Relaxed crystal structures

K2Ga3 (I4/mmm), relaxed in r2SCAN+rVV10:
{"group": "I4/mmm", "cell": {"a": 6.071, "c": 14.522}, "sites": [["K", "4d", 0, 0.5, 0.25], ["K", "4e", 0, 0, 0.3905], ["Ga", "4e", 0, 0, 0.1397], ["Ga", "8i", 0.2947, 0, 0]]}

KAuI3 (I4/mmm), relaxed in r2SCAN+rVV10:
{"group": "I4/mmm", "cell": {"a": 8.136, "c": 11.865}, "sites": [["K", "4d", 0, 0.5, 0.25], ["Au", "2a", 0, 0, 0], ["Au", "2b", 0, 0, 0.5], ["I", "8h", 0.2332, 0.2332, 0], ["I", "4e", 0, 0, 0.2788]]}

KIF (I4/mmm), relaxed in r2SCAN+rVV10:
{"group": "I4/mmm", "cell": {"a": 3.972, "c": 20.489}, "sites": [["I", "4e", 0, 0, 0.0668], ["F", "4e", 0, 0, 0.194], ["K", "4e", 0, 0, 0.3185]]}

KBrF (I4/mmm), relaxed in r2SCAN+rVV10:
{"group": "I4/mmm", "cell": {"a": 3.797, "c": 19.234}, "sites": [["Br", "4e", 0, 0, 0.0616], ["F", "4e", 0, 0, 0.1902], ["K", "4e", 0, 0, 0.3245]]}

K2IF2 (I4/mmm), relaxed in r2SCAN+rVV10:
{"group": "I4/mmm", "cell": {"a": 3.869, "c": 31.259}, "sites": [["I", "4e", 0, 0, 0.0436], ["F", "4e", 0, 0, 0.1279], ["K", "4e", 0, 0, 0.2093], ["F", "4e", 0, 0, 0.2931], ["K", "4e", 0, 0, 0.3778]]}

RbKIF2 (I4/mmm), relaxed in r2SCAN+rVV10:
{"group": "I4/mmm", "cell": {"a": 3.97, "c": 31.544}, "sites": [["I", "4e", 0, 0, 0.0432], ["F", "4e", 0, 0, 0.1275], ["K", "4e", 0, 0, 0.2094], ["F", "4e", 0, 0, 0.2913], ["Rb", "4e", 0, 0, 0.3788]]}

KAgO (I4/mmm), relaxed in r2SCAN+rVV10:
{"group": "I4/mmm", "cell": {"a": 9.758, "c": 5.399}, "sites": [["Ag", "8h", 0.1496, 0.1496, 0], ["O", "8i", 0.2966, 0, 0], ["K", "8j", 0.1799, 0.5, 0]]}

RbKIF2 (I4/mmm), relaxed in r2SCAN:
{"group": "I4/mmm", "cell": {"a": 4.018, "c": 31.729}, "sites": [["I", "4e", 0, 0, 0.043], ["F", "4e", 0, 0, 0.1274], ["K", "4e", 0, 0, 0.2093], ["F", "4e", 0, 0, 0.2912], ["Rb", "4e", 0, 0, 0.3787]]}
